Relaxed structures: R-3m Y2C(0001) on Fm-3m Rh(111)

4 cells of Y2C(0001) on 7 of Rh(111), with [2-1-10] along [2-31]; the film is strained by −1.7% and −1.7% in the plane and +1.4% along its normal. The learned potential PET-MAD placed the film on the substrate, for up to three pairs of terminations. DFT then relaxed up to 6 Å on each side of the interface, with the rest of the substrate held and the rest of the film rigid, and the same atoms of each slab alone.

The interface (8 C, 42 Rh and 16 Y atoms), relaxed in r2SCAN+rVV10:
66
Lattice="-1.3416 6.971 0 -5.3662 -4.6473 0 0 0 35.84" pbc="T T F"
Rh -5.364 -1.55 6.76
Rh -2.681 -1.55 6.76
Rh -4.022 0.774 6.76
Rh -1.339 0.774 6.76
Rh -5.364 3.098 6.76
Rh -2.681 3.098 6.76
Rh -1.339 5.421 6.76
Rh -5.365 -3.1 8.899
Rh -4.024 -0.777 8.899
Rh -1.341 -0.777 8.899
Rh -5.365 1.547 8.899
Rh -2.682 1.547 8.899
Rh -4.024 3.87 8.899
Rh -1.341 3.87 8.899
Rh -5.36 -4.643 11.062
Rh -4.019 -2.319 11.062
Rh -5.36 0.005 11.062
Rh -2.677 0.005 11.062
Rh -4.019 2.328 11.062
Rh -1.336 2.328 11.062
Rh -2.677 4.652 11.062
Rh -5.359 -1.545 13.259
Rh -2.675 -1.55 13.259
Rh -4.019 0.778 13.26
Rh -1.335 0.778 13.255
Rh -5.357 3.105 13.264
Rh -2.676 3.102 13.264
Rh -1.33 5.424 13.257
Rh -5.359 -3.075 15.43
Rh -4.025 -0.784 15.434
Rh -1.322 -0.778 15.396
Rh -5.353 1.559 15.446
Rh -2.692 1.552 15.427
Rh -1.325 3.873 15.446
Rh -4.01 3.868 15.464
Rh -2.666 -0.035 17.529
Rh -0.017 0.035 17.556
Rh -1.37 2.319 17.632
Rh -2.616 4.679 17.62
Rh -4.015 -2.311 17.685
Rh -5.34 0.001 17.686
Rh -4.032 2.3 17.706
Y -5.597 -1.763 20.127
Y -2.945 0.591 20.113
Y -6.254 1.682 20.115
Y -3.625 4.022 20.104
C -4.27 -3.325 21.584
C -1.593 -0.994 21.551
C -4.942 0.166 21.584
C -2.253 2.492 21.577
Y -3.596 -1.383 22.839
Y -0.915 0.933 22.832
Y -4.266 2.104 22.849
Y -1.596 4.429 22.84
Y -4.255 -3.259 26.309
Y -1.572 -0.935 26.309
Y -4.926 0.226 26.309
Y -2.242 2.55 26.309
C -3.587 -1.326 27.7
C -0.904 0.998 27.7
C -4.258 2.16 27.7
C -1.575 4.484 27.7
Y -5.597 -1.712 29.022
Y -2.914 0.612 29.022
Y -6.268 1.773 29.022
Y -3.585 4.097 29.022

The strained slab of R-3m Y2C(0001) alone (8 C and 16 Y atoms), relaxed in r2SCAN+rVV10:
24
Lattice="-1.3416 6.971 0 -5.3662 -4.6473 0 0 0 22.4" pbc="T T F"
Y -5.609 -1.733 6.866
Y -2.926 0.591 6.866
Y -6.28 1.753 6.866
Y -3.597 4.077 6.866
C -4.27 -3.286 8.117
C -1.587 -0.963 8.117
C -4.941 0.199 8.117
C -2.257 2.523 8.117
Y -3.599 -1.349 9.565
Y -0.916 0.975 9.565
Y -4.27 2.137 9.565
Y -1.587 4.46 9.565
Y -4.295 -3.286 12.903
Y -1.612 -0.963 12.903
Y -4.966 0.199 12.903
Y -2.283 2.523 12.903
C -3.627 -1.353 14.295
C -0.944 0.971 14.295
C -4.298 2.133 14.295
C -1.615 4.456 14.295
Y -5.637 -1.739 15.616
Y -2.954 0.584 15.616
Y -6.308 1.746 15.616
Y -3.625 4.07 15.616
